Relaxed surfaces of YAlC (Cmcm)

Miller indices refer to the conventional cell with roughly a = 3.4 Å, b = 11.4 Å, c = 5.0 Å. A slab's termination, or an adsorbate's site, needn't be the most stable one. Unless it was free, the lattice is the bulk crystal's, which may come from another functional.

A (001) slab (4 Al, 4 C and 4 Y atoms), relaxed in r2SCAN:
12
Lattice="3.4041 0 0 -1.702 5.7224 0 0 0 22.8707" pbc="T T F"
Y 0 2.137 7.654
C 1.702 3.843 7.692
Al 0 5.006 7.734
Al 1.702 0.832 10.077
C 0 1.997 10.119
Y 1.702 3.791 10.232
Y 0 1.931 12.639
C 1.702 3.725 12.752
Al 0 4.89 12.794
Al 1.702 0.717 15.136
C 0 1.88 15.179
Y 1.702 3.585 15.217

A (001) slab with H added as an adsorbate (12 Al, 12 C, 1 H and 12 Y atoms), relaxed in r2SCAN with the first 18 atoms held:
37
Lattice="-5.1061 5.7224 0 -5.1061 -5.7224 0 0 0 22.8707" pbc="T T F"
Y -5.106 -3.585 6.404
C -6.808 -1.88 6.442
C -3.404 -1.88 6.442
Y -6.808 2.137 6.404
Y -3.404 2.137 6.404
C -5.106 3.843 6.442
Al -8.51 -0.717 6.484
Al -5.106 -0.717 6.484
Al -1.702 -0.717 6.484
Al -8.51 0.832 8.827
Al -5.106 0.832 8.827
Al -1.702 0.832 8.827
C -5.106 -3.725 8.869
C -6.808 1.997 8.869
C -3.404 1.997 8.869
Y -6.808 -1.931 8.982
Y -3.404 -1.931 8.982
Y -5.106 3.791 8.982
Y -5.111 -3.782 11.405
Y -6.808 1.94 11.383
Y -3.399 1.94 11.405
C -6.808 -1.976 11.512
C -3.406 -1.99 11.488
Al -8.514 -0.812 11.524
Al -5.102 -0.812 11.524
Al -1.702 -0.819 11.463
C -5.105 3.732 11.488
C -5.108 -3.786 13.944
Y -3.396 -2.1 13.947
Al -8.523 0.751 13.899
Al -5.094 0.751 13.899
Al -1.702 0.825 13.888
C -6.808 1.904 13.918
C -3.402 1.937 13.944
Y -5.114 3.622 13.947
Y -6.808 -2.054 13.979
H -1.702 -0.643 14.813

A (001) slab with H added as an adsorbate (12 Al, 12 C, 1 H and 12 Y atoms), relaxed in r2SCAN with the first 18 atoms held:
37
Lattice="-5.1061 5.7224 0 -5.1061 -5.7224 0 0 0 22.8707" pbc="T T F"
Y -5.106 -3.585 6.404
C -6.808 -1.88 6.442
C -3.404 -1.88 6.442
Y -6.808 2.137 6.404
Y -3.404 2.137 6.404
C -5.106 3.843 6.442
Al -8.51 -0.717 6.484
Al -5.106 -0.717 6.484
Al -1.702 -0.717 6.484
Al -8.51 0.832 8.827
Al -5.106 0.832 8.827
Al -1.702 0.832 8.827
C -5.106 -3.725 8.869
C -6.808 1.997 8.869
C -3.404 1.997 8.869
Y -6.808 -1.931 8.982
Y -3.404 -1.931 8.982
Y -5.106 3.791 8.982
Y -5.106 -3.786 11.408
Y -6.803 1.933 11.379
Y -3.41 1.933 11.379
C -6.805 -1.993 11.509
C -3.407 -1.993 11.509
Al -8.517 -0.818 11.514
Al -5.106 -0.817 11.523
Al -1.695 -0.818 11.514
C -5.106 3.733 11.491
Y -6.851 -2.098 13.928
Y -3.361 -2.098 13.928
Al -8.432 0.678 13.859
Al -5.106 0.723 13.914
Al -1.781 0.678 13.859
C -6.799 1.904 13.927
C -3.414 1.904 13.927
C -5.106 -3.885 13.987
Y -5.106 3.61 13.957
H -5.106 -3.662 15.089
